Relaxed surfaces of Zn4As2Br3 (Pa-3)

Miller indices refer to the conventional cell with roughly a = 11.9 Å. A slab's termination, or an adsorbate's site, needn't be the most stable one. Unless it was free, the lattice is the bulk crystal's, which may come from another functional.

A (111) slab (32 As, 48 Br and 64 Zn atoms), relaxed in r2SCAN:
144
Lattice="16.923 0 0 8.4615 14.6557 0 0 0 27.4885" pbc="T T F"
Br 16.263 6.639 6.789
Br 19.965 10.765 6.789
Br 14.541 11.908 6.789
As 12.597 0.291 7.225
As 2.415 3.601 7.225
As 10.373 10.764 7.225
Br 9.153 2.784 7.642
Br 6.296 5.337 7.642
Br 9.936 6.535 7.642
Zn 17.499 4.864 7.958
Zn 12.386 11.725 7.958
Zn 20.884 12.723 7.958
Br 15.184 3.333 8.331
Br 23.368 11.484 8.331
Br 12.217 14.495 8.331
Zn 14.573 0.461 8.491
Zn 1.574 1.804 8.491
Zn 9.237 12.39 8.491
Zn 10.845 1.141 8.622
Zn 4.027 4.693 8.622
Zn 10.513 8.822 8.622
Zn 15.572 7.918 8.756
Zn 19.203 9.527 8.756
Zn 15.994 11.867 8.756
Zn 8.461 4.885 8.851
As 0 0 9.071
Zn 5.852 0.647 9.086
Zn 13.437 4.744 9.086
Zn 6.096 9.264 9.086
As 16.923 9.77 9.253
As 13.726 6.893 9.909
As 21.013 8.44 9.909
As 16.03 13.978 9.909
Br 5.552 2.728 10.254
Br 11.785 3.444 10.254
Br 8.048 8.484 10.254
Br 17.296 6.04 10.365
Br 13.505 11.313 10.365
Br 19.968 11.959 10.365
As 9.525 0.558 10.615
As 4.182 6.128 10.615
As 11.677 7.97 10.615
As 8.461 4.885 11.303
Br 13.186 0.289 11.415
Br 2.119 3.092 11.415
Br 10.079 11.275 11.415
As 0 0 11.502
Zn 16.923 9.77 11.593
Zn 14.989 5.875 11.719
Zn 21.264 10.043 11.719
Zn 14.516 13.393 11.719
Zn 8.815 2.563 11.783
Zn 6.273 5.74 11.783
Zn 10.296 6.353 11.783
Zn 19.298 5.76 12.16
Zn 12.263 9.719 12.16
Zn 19.209 13.832 12.16
Zn 4.223 1.947 12.319
Zn 13.126 2.683 12.319
Zn 8.036 10.026 12.319
Zn 16.774 2.238 12.38
Zn 23.52 13.408 12.38
Zn 10.475 13.665 12.38
Br 15.594 8.093 12.921
Br 19.041 9.458 12.921
Br 16.134 11.761 12.921
As 15.1 3.839 12.989
As 22.972 11.157 12.989
As 12.698 14.316 12.989
Br 11.041 2.372 13.671
Br 4.995 3.908 13.671
Br 9.348 8.376 13.671
Br 7.575 1.395 13.817
Br 11.928 5.863 13.817
Br 5.882 7.398 13.817
As 18.746 5.932 14.5
As 12.687 10.111 14.5
As 19.336 13.269 14.5
Br 14.805 0.312 14.567
Br 1.329 1.678 14.567
Br 9.25 12.666 14.567
Zn 17.072 7.532 15.109
Zn 14.91 10.761 15.109
Zn 18.787 11.019 15.109
Zn 20.72 7.087 15.169
Zn 12.7 7.824 15.169
Zn 17.348 14.401 15.169
Zn 4.66 0.051 15.329
Zn 14.548 4.01 15.329
Zn 6.176 10.594 15.329
Zn 6.627 3.418 15.705
Zn 10.65 4.03 15.705
Zn 8.108 7.208 15.705
Zn 18.857 3.896 15.77
Zn 10.868 11.033 15.77
Zn 21.044 14.383 15.77
Zn 0 0 15.895
As 16.923 9.77 15.986
Br 14.804 6.679 16.074
Br 20.66 9.481 16.074
Br 15.305 13.152 16.074
As 8.461 4.885 16.186
As 5.246 1.8 16.873
As 12.741 3.643 16.873
As 7.397 9.213 16.873
Br 16.55 3.731 17.124
Br 22.34 12.467 17.124
Br 11.879 13.113 17.124
Br 8.875 1.287 17.235
Br 5.138 6.326 17.235
Br 11.371 7.043 17.235
As 12.833 1.33 17.58
As 3.197 2.877 17.58
As 9.355 10.448 17.58
As 0 0 18.235
Zn 10.827 0.506 18.402
Zn 3.486 5.027 18.402
Zn 11.071 9.123 18.402
As 16.923 9.77 18.418
Zn 8.461 4.885 18.637
Zn 14.643 0.244 18.732
Zn 1.351 1.853 18.732
Zn 9.39 12.559 18.732
Zn 6.41 0.949 18.866
Zn 12.896 5.077 18.866
Zn 6.078 8.63 18.866
Zn 15.349 7.966 18.997
Zn 19.273 9.31 18.997
Zn 16.147 12.036 18.997
Br 18.662 6.438 19.158
Br 13.168 9.931 19.158
Br 18.94 12.942 19.158
Zn 16.347 4.906 19.53
Zn 21.424 11.704 19.53
Zn 12.998 12.702 19.53
Br 6.987 3.236 19.847
Br 10.627 4.433 19.847
Br 7.77 6.987 19.847
As 14.508 6.169 20.263
As 21.249 9.479 20.263
As 15.012 13.663 20.263
Br 17.583 3.132 20.7
Br 10.844 12.519 20.7
Br 22.342 13.661 20.7

A (210) slab (32 As, 48 Br and 64 Zn atoms), relaxed in r2SCAN with the first 56 atoms held:
144
Lattice="11.9664 0 0 0 26.7576 0 0 0 24.193" pbc="T T F"
Zn 3.328 1.488 10.308
Zn 2.655 14.867 10.308
As 10.686 5.924 10.379
As 11.267 10.39 10.359
As 7.263 19.303 10.379
As 6.682 23.769 10.359
Zn 9.311 0.887 10.608
Br 0.896 2.223 10.56
Zn 8.639 14.266 10.608
Br 5.087 15.602 10.56
Zn 5.574 8.162 10.922
Br 3.209 12.448 10.908
Zn 0.409 21.54 10.922
Br 2.774 25.827 10.908
Zn 11.557 8.078 10.964
Zn 6.393 21.457 10.964
Br 6.879 0.648 11.347
Br 11.071 14.027 11.347
Br 8.094 8.623 11.462
Br 9.855 22.002 11.462
Br 2.111 8.233 11.657
Br 3.872 21.612 11.657
As 6.682 4.414 11.784
Zn 9.022 4.984 11.823
As 11.267 17.792 11.784
Zn 8.928 18.363 11.823
Zn 5.777 12.386 11.872
Zn 0.206 25.765 11.872
Zn 11.76 11.696 12.322
Zn 6.19 25.074 12.322
Zn 2.945 5.719 12.37
As 5.284 6.289 12.409
Zn 3.038 19.098 12.37
As 0.699 19.668 12.409
Br 9.855 2.47 12.536
Br 8.094 15.849 12.536
Br 3.872 2.08 12.731
Br 2.111 15.459 12.731
Br 5.087 10.055 12.846
Br 0.896 23.434 12.846
Zn 0.409 2.625 13.229
Zn 5.574 16.004 13.229
Zn 6.393 2.542 13.271
Br 9.193 11.634 13.285
Zn 11.557 15.92 13.271
Br 8.757 25.012 13.285
Br 11.071 8.48 13.633
Zn 2.655 9.816 13.585
Br 6.879 21.859 13.633
Zn 3.328 23.195 13.585
As 0.699 0.313 13.834
As 1.28 4.779 13.814
As 5.284 13.691 13.834
As 4.703 18.158 13.814
Zn 8.639 9.215 13.885
Zn 9.311 22.594 13.885
As 0.181 2.837 6.993
As 5.802 16.216 6.993
Br 4.124 12.664 7.228
Br 1.859 26.043 7.228
Br 9.955 12.857 7.378
Br 7.995 26.236 7.378
Br 0.858 7.293 7.512
Br 5.125 20.671 7.512
Zn 2.434 2.479 7.566
Br 8.818 8.986 7.609
Zn 3.549 15.858 7.566
Br 9.132 22.365 7.609
Zn 6.523 8.3 7.847
Zn 11.426 21.678 7.847
Br 7.074 5.883 7.891
Br 10.875 19.262 7.891
Zn 0.285 13.257 8.211
Zn 5.698 26.635 8.211
Zn 11.773 0.823 8.306
Zn 6.176 14.201 8.306
As 4.656 2.035 8.395
As 1.328 15.414 8.395
Zn 2.856 7.313 8.709
As 0.901 10.993 8.691
Zn 3.127 20.691 8.709
As 5.082 24.372 8.691
Zn 11.822 4.411 8.781
Zn 3.356 11 8.807
Zn 6.128 17.79 8.781
Zn 2.627 24.378 8.807
Zn 9.137 6.827 8.883
As 4.576 8.929 8.898
Zn 8.813 20.206 8.883
As 1.407 22.308 8.898
Br 8.633 2.764 9.046
Br 9.317 16.143 9.046
Zn 9.27 11.439 9.36
Zn 8.679 24.818 9.36
Zn 6.187 3.401 9.656
Zn 11.763 16.78 9.656
Br 2.855 5.128 9.81
Br 3.128 18.507 9.81
As 7.173 12.554 9.877
As 10.776 25.932 9.877
As 1.19 11.528 14.316
As 4.793 24.907 14.316
Br 9.111 5.575 14.383
Br 8.838 18.954 14.383
Zn 5.779 7.302 14.537
Zn 0.204 20.681 14.537
Zn 3.287 12.643 14.833
Zn 2.696 26.021 14.833
Br 3.333 7.939 15.147
Br 2.65 21.318 15.147
As 7.391 1.774 15.295
Zn 2.83 3.876 15.31
As 10.559 15.153 15.295
Zn 3.153 17.255 15.31
Zn 0.145 6.292 15.412
Zn 9.339 13.082 15.386
Zn 5.838 19.671 15.412
Zn 8.61 26.461 15.386
Zn 9.111 3.39 15.484
As 6.884 13.089 15.502
Zn 8.839 16.769 15.484
As 11.065 26.468 15.502
As 7.311 8.668 15.798
As 10.639 22.047 15.798
Zn 0.193 9.88 15.887
Zn 5.79 23.259 15.887
Zn 6.268 10.825 15.982
Zn 11.681 24.204 15.982
Zn 5.443 2.403 16.346
Br 4.892 4.82 16.302
Zn 0.54 15.782 16.346
Br 1.091 18.199 16.302
Br 3.149 1.717 16.584
Zn 9.533 8.224 16.627
Br 2.834 15.095 16.584
Zn 8.417 21.603 16.627
Br 11.108 3.41 16.681
Br 6.841 16.789 16.681
Br 3.972 11.224 16.815
Br 2.011 24.603 16.815
Br 10.107 11.418 16.965
Br 7.843 24.797 16.965
As 11.785 7.866 17.2
As 6.164 21.244 17.2

A (110) slab (32 As, 48 Br and 64 Zn atoms), relaxed in r2SCAN with the first 90 atoms held:
144
Lattice="11.9664 0 0 0 16.923 0 0 0 32.5817" pbc="T T F"
Br 8.757 2.105 11.201
Br 0.896 0.469 11.283
Zn 3.038 4.087 11.625
Zn 2.655 8.461 11.585
Br 5.087 9.238 11.592
Zn 8.928 12.257 11.917
Zn 3.328 0.475 12.06
As 4.703 2.42 12.06
As 7.263 6.041 12.06
Zn 8.639 7.986 12.06
As 11.267 11.704 12.06
As 0.699 13.681 12.06
Zn 3.038 13.128 12.204
Zn 9.311 0 12.535
Zn 8.928 4.374 12.496
Br 6.879 16.146 12.529
Br 11.071 7.993 12.837
Br 3.209 6.357 12.919
As 11.267 4.231 13.049
Br 8.094 10.098 13.388
Br 2.111 9.789 13.696
Zn 5.777 6.603 13.853
As 4.703 12.692 13.871
Zn 0.206 15.13 13.919
Zn 5.574 10.464 13.996
Zn 11.557 10.398 14.063
Br 8.757 13.552 14.186
Br 2.774 16.064 14.165
Zn 5.574 2.294 14.288
Zn 11.557 2.228 14.355
Zn 6.19 14.485 14.432
As 10.686 0 14.48
Zn 11.76 6.09 14.498
Br 8.094 2.903 14.655
Br 2.111 2.595 14.963
As 5.284 8.461 15.302
Br 9.193 6.335 15.431
Br 5.087 4.699 15.514
Zn 3.328 12.692 15.815
Br 0.896 13.469 15.822
Zn 2.945 8.318 15.855
Zn 9.022 16.487 16.147
As 5.284 0.989 16.291
Zn 2.655 4.706 16.291
As 1.28 6.651 16.291
As 10.686 10.272 16.291
Zn 9.311 12.217 16.291
As 6.682 15.934 16.291
Zn 2.945 0.436 16.434
Zn 9.022 8.605 16.726
Br 11.071 3.454 16.759
Zn 8.639 4.231 16.766
Br 6.879 12.224 17.068
Br 2.774 10.588 17.15
As 6.682 8.461 17.279
Br 9.855 14.328 17.619
Br 3.872 14.02 17.927
As 1.28 0 18.101
Zn 5.777 2.438 18.15
Zn 0.206 10.833 18.084
Zn 0.409 14.695 18.227
Zn 6.393 14.628 18.293
Br 9.193 0.859 18.417
Br 3.209 3.371 18.396
Zn 0.409 6.525 18.519
Zn 6.393 6.459 18.585
Zn 11.76 1.793 18.663
As 7.263 4.231 18.711
Zn 6.19 10.32 18.729
Br 9.855 7.134 18.886
Br 3.872 6.825 19.194
As 0.699 12.692 19.533
Br 0.896 8.93 19.745
Br 8.757 10.566 19.662
Zn 2.655 0 20.046
Br 5.087 0.777 20.053
Zn 3.038 12.549 20.086
Zn 8.928 3.795 20.378
As 11.267 3.242 20.522
As 0.699 5.219 20.522
Zn 3.328 8.937 20.522
As 4.703 10.882 20.522
As 7.263 14.503 20.522
Zn 8.639 16.448 20.522
Zn 3.038 4.666 20.665
Br 6.879 7.685 20.99
Zn 9.311 8.461 20.997
Zn 8.928 12.836 20.957
Br 11.071 16.454 21.298
Br 3.209 14.818 21.381
Br 9.209 14.778 6.833
As 10.675 1.708 7.56
As 6.247 7.326 7.701
As 5.371 9.52 7.824
Zn 9.19 3.421 8.041
Zn 8.75 0.321 8.109
Br 11.163 11.957 8.189
Br 6.913 3.928 8.425
Br 10.271 5.931 8.371
Zn 8.449 7.561 8.416
As 6.412 0.022 8.465
Zn 3.212 8.922 8.503
Zn 8.961 13.121 8.5
Br 3.752 5.348 9.496
Zn 11.495 2.504 9.619
As 1.225 8.524 9.682
Zn 5.7 11.1 9.694
Zn 6.134 6.019 9.874
Br 3.279 11.869 9.914
Zn 6.43 15.072 9.917
Zn 0.425 6.318 10.039
Br 9.206 9.292 9.957
Zn 11.85 10.503 10.061
Zn 6.034 1.527 10.228
As 7.316 12.804 10.199
Br 9.716 15.615 10.365
Zn 0.068 15.266 10.543
Br 3.818 15.289 10.774
As 0.642 4.154 11.036
As 11.308 12.709 21.543
Br 8.128 1.629 21.795
Zn 11.952 1.66 22.02
Zn 6.574 5.429 22.082
Br 2.268 1.271 22.317
As 4.675 4.1 22.304
Zn 6.022 15.519 22.329
Zn 5.775 11.508 22.527
Br 8.856 5.092 22.614
Zn 0.456 6.564 22.579
Br 2.866 7.706 22.616
Zn 11.748 10.576 22.603
Zn 5.354 1.814 22.785
As 10.843 8.389 22.778
Zn 0.412 14.363 22.949
Br 8.089 11.528 23.107
Zn 3.616 5.257 24.128
Br 1.701 10.786 24.182
As 5.581 16.848 24.202
Br 1.125 4.967 24.327
Zn 3.351 16.054 24.257
Br 4.895 12.725 24.413
Zn 2.415 13.04 24.595
As 1.319 15.065 24.997
Br 4.636 6.21 25.926

A (110) slab (32 As, 48 Br and 64 Zn atoms), relaxed in r2SCAN with the first 90 atoms held:
144
Lattice="11.9664 0 0 0 16.923 0 0 0 32.5817" pbc="T T F"
Br 8.757 2.105 11.201
Br 0.896 0.469 11.283
Zn 3.038 4.087 11.625
Zn 2.655 8.461 11.585
Br 5.087 9.238 11.592
Zn 8.928 12.257 11.917
Zn 3.328 0.475 12.06
As 4.703 2.42 12.06
As 7.263 6.041 12.06
Zn 8.639 7.986 12.06
As 11.267 11.704 12.06
As 0.699 13.681 12.06
Zn 3.038 13.128 12.204
Zn 9.311 0 12.535
Zn 8.928 4.374 12.496
Br 6.879 16.146 12.529
Br 11.071 7.993 12.837
Br 3.209 6.357 12.919
As 11.267 4.231 13.049
Br 8.094 10.098 13.388
Br 2.111 9.789 13.696
Zn 5.777 6.603 13.853
As 4.703 12.692 13.871
Zn 0.206 15.13 13.919
Zn 5.574 10.464 13.996
Zn 11.557 10.398 14.063
Br 8.757 13.552 14.186
Br 2.774 16.064 14.165
Zn 5.574 2.294 14.288
Zn 11.557 2.228 14.355
Zn 6.19 14.485 14.432
As 10.686 0 14.48
Zn 11.76 6.09 14.498
Br 8.094 2.903 14.655
Br 2.111 2.595 14.963
As 5.284 8.461 15.302
Br 9.193 6.335 15.431
Br 5.087 4.699 15.514
Zn 3.328 12.692 15.815
Br 0.896 13.469 15.822
Zn 2.945 8.318 15.855
Zn 9.022 16.487 16.147
As 5.284 0.989 16.291
Zn 2.655 4.706 16.291
As 1.28 6.651 16.291
As 10.686 10.272 16.291
Zn 9.311 12.217 16.291
As 6.682 15.934 16.291
Zn 2.945 0.436 16.434
Zn 9.022 8.605 16.726
Br 11.071 3.454 16.759
Zn 8.639 4.231 16.766
Br 6.879 12.224 17.068
Br 2.774 10.588 17.15
As 6.682 8.461 17.279
Br 9.855 14.328 17.619
Br 3.872 14.02 17.927
As 1.28 0 18.101
Zn 5.777 2.438 18.15
Zn 0.206 10.833 18.084
Zn 0.409 14.695 18.227
Zn 6.393 14.628 18.293
Br 9.193 0.859 18.417
Br 3.209 3.371 18.396
Zn 0.409 6.525 18.519
Zn 6.393 6.459 18.585
Zn 11.76 1.793 18.663
As 7.263 4.231 18.711
Zn 6.19 10.32 18.729
Br 9.855 7.134 18.886
Br 3.872 6.825 19.194
As 0.699 12.692 19.533
Br 0.896 8.93 19.745
Br 8.757 10.566 19.662
Zn 2.655 0 20.046
Br 5.087 0.777 20.053
Zn 3.038 12.549 20.086
Zn 8.928 3.795 20.378
As 11.267 3.242 20.522
As 0.699 5.219 20.522
Zn 3.328 8.937 20.522
As 4.703 10.882 20.522
As 7.263 14.503 20.522
Zn 8.639 16.448 20.522
Zn 3.038 4.666 20.665
Br 6.879 7.685 20.99
Zn 9.311 8.461 20.997
Zn 8.928 12.836 20.957
Br 11.071 16.454 21.298
Br 3.209 14.818 21.381
Br 9.222 14.785 6.839
As 10.683 1.721 7.558
As 6.236 7.322 7.693
As 5.359 9.537 7.774
Zn 8.801 0.261 8.056
Zn 9.175 3.409 8.068
Br 11.162 11.967 8.196
Br 10.249 5.913 8.405
Zn 8.427 7.558 8.428
As 6.469 0.018 8.525
Br 6.901 3.903 8.466
Zn 3.216 8.941 8.492
Zn 8.962 13.117 8.52
Br 3.746 5.344 9.499
Zn 11.509 2.502 9.624
As 1.232 8.525 9.677
Zn 5.707 11.064 9.665
Zn 6.127 6.074 9.874
Br 3.278 11.872 9.925
Zn 0.428 6.319 10.032
Br 9.208 9.291 9.955
Zn 6.428 15.052 9.96
Zn 11.855 10.498 10.065
Zn 6.055 1.591 10.223
As 7.306 12.786 10.204
Br 9.716 15.614 10.364
Zn 0.07 15.265 10.543
Br 3.821 15.296 10.764
As 0.645 4.157 11.039
As 11.308 12.705 21.542
Br 8.127 1.628 21.796
Zn 11.953 1.66 22.02
Zn 6.574 5.432 22.083
Br 2.269 1.272 22.317
As 4.675 4.104 22.305
Zn 6.017 15.516 22.326
Zn 5.772 11.509 22.528
Br 8.854 5.089 22.615
Zn 0.448 6.571 22.575
Br 2.861 7.711 22.619
Zn 11.74 10.573 22.611
Zn 5.356 1.82 22.781
As 10.831 8.389 22.789
Zn 0.406 14.365 22.945
Br 8.085 11.537 23.109
Zn 3.611 5.262 24.127
Br 1.683 10.789 24.204
As 5.574 16.851 24.196
Br 1.123 4.97 24.323
Zn 3.344 16.059 24.259
Br 4.885 12.729 24.409
Zn 2.405 13.042 24.596
As 1.312 15.07 24.994
Br 4.638 6.212 25.924

A (201) slab (32 As, 48 Br and 64 Zn atoms), relaxed in r2SCAN with the first 58 atoms held:
144
Lattice="11.9664 0 0 0 26.7576 0 0 0 24.3424" pbc="T T F"
Br 8.094 14.013 10.238
Br 11.071 24.831 10.186
As 7.263 9.745 10.261
Br 11.071 11.842 10.38
Zn 3.038 7.753 10.466
As 5.284 22.344 10.521
Br 2.111 13.818 10.628
Br 8.757 5.739 10.69
Zn 5.574 14.553 10.699
Zn 11.557 14.511 10.783
Zn 9.022 20.948 10.835
Zn 2.945 21.865 10.832
Zn 0.409 1.544 10.884
Zn 6.393 1.502 10.968
Br 9.855 2.236 11.039
Br 3.209 10.316 10.976
As 6.682 20.468 11.146
Zn 8.928 8.301 11.201
Br 0.896 4.213 11.286
Br 3.872 2.042 11.429
As 4.703 6.31 11.406
Br 0.896 17.981 11.481
Zn 3.328 17.242 11.72
As 11.267 8.34 11.771
Zn 5.777 10.844 11.784
Zn 5.777 24.307 11.826
Br 3.209 25.27 11.764
As 7.263 26.185 11.791
Zn 3.328 4.465 12.021
Zn 9.311 16.941 12.322
Zn 11.76 23.857 12.516
Zn 9.311 4.164 12.622
Zn 11.76 10.562 12.558
As 5.284 13.066 12.571
As 1.28 21.979 12.551
Br 9.193 22.894 12.579
Br 6.879 3.425 12.861
As 10.686 15.096 12.937
Br 9.855 19.365 12.914
Zn 2.945 13.105 13.141
Br 6.879 17.194 13.056
As 0.699 0.938 13.196
Br 3.872 19.17 13.303
Br 9.193 11.09 13.366
Zn 0.409 19.904 13.375
Zn 3.038 0.459 13.508
Zn 6.393 19.863 13.459
Zn 8.928 26.299 13.511
Zn 5.574 6.895 13.56
Zn 11.557 6.853 13.643
Br 8.094 7.588 13.715
Br 2.774 15.668 13.652
As 11.267 25.82 13.822
Zn 9.022 13.653 13.877
Br 5.087 9.564 13.962
Br 2.111 7.393 14.105
As 1.28 11.661 14.082
Br 5.087 23.333 14.157
As 1.45 11.159 6.986
As 5.398 2.178 7.091
Br 9.242 12.143 7.127
Br 10.012 8.391 7.329
As 10.828 4.231 7.429
Br 6.747 19.526 7.365
Br 7.927 23.213 7.413
Br 6.903 6.379 7.536
As 0.747 16.91 7.455
Zn 9.391 6.137 7.624
Zn 11.752 12.7 7.554
Br 9.25 0.233 7.79
Zn 11.247 1.867 7.923
Br 3.92 8.424 7.94
Zn 8.612 20.891 7.946
Zn 3.299 2.584 8.062
Br 2.652 4.979 8.092
Br 4.907 25.691 8.152
Zn 0.509 9.436 8.279
As 11.502 15.003 8.376
Br 1.984 23.497 8.5
Zn 5.78 23.483 8.527
Zn 8.871 3.412 8.597
Zn 6.137 8.486 8.647
Zn 2.745 16.533 8.634
As 1.395 1.165 8.74
Br 5.031 12.855 8.693
Zn 2.82 11.801 8.813
Zn 9.332 15.549 8.858
As 6.597 2.892 9.032
Zn 0.35 5.383 9.013
Zn 0.404 18.743 9.012
Br 2.647 20.05 9.068
As 10.673 20.64 9.09
Zn 11.732 22.713 9.066
Zn 2.563 25.88 9.124
Zn 8.657 11.442 9.327
Zn 5.995 18.677 9.691
Zn 6.014 5.022 9.893
As 0.694 7.659 9.885
As 4.726 16.665 9.896
Br 8.717 17.632 9.887
Zn 8.787 26.145 9.981
As 10.709 4.741 14.446
Zn 0.03 16.384 14.449
Zn 2.804 22.019 14.362
Br 2.734 3.774 14.456
As 6.677 13.748 14.458
Zn 0.012 2.729 14.651
Zn 2.674 9.964 15.016
Zn 8.546 22.284 15.218
As 4.689 0.766 15.252
Br 8.63 1.356 15.274
Zn 6.387 2.663 15.33
Zn 6.333 16.023 15.329
As 0.613 18.514 15.31
Zn 5.748 25.451 15.276
Zn 3.349 5.857 15.484
Zn 8.803 9.605 15.529
Br 11.015 8.551 15.65
As 7.378 20.241 15.602
Zn 8.728 4.873 15.709
Zn 0.154 12.92 15.695
Zn 2.888 17.994 15.746
Br 7.967 24.667 15.842
Zn 11.763 24.681 15.816
As 5.518 6.403 15.966
Zn 6.492 11.97 16.063
Br 10.89 22.473 16.19
Br 8.635 16.427 16.25
Zn 9.282 18.822 16.28
Zn 2.629 0.515 16.396
Br 9.903 12.982 16.403
Zn 5.264 19.539 16.419
Br 3.267 21.173 16.552
Zn 3.408 15.269 16.718
Zn 5.769 8.706 16.789
Br 0.92 15.027 16.806
As 6.73 4.496 16.888
As 4.845 17.175 16.913
Br 1.944 24.951 16.929
Br 0.764 1.88 16.977
Br 4.029 13.016 17.014
Br 3.259 9.263 17.215
As 11.381 19.228 17.252
As 7.433 10.247 17.357
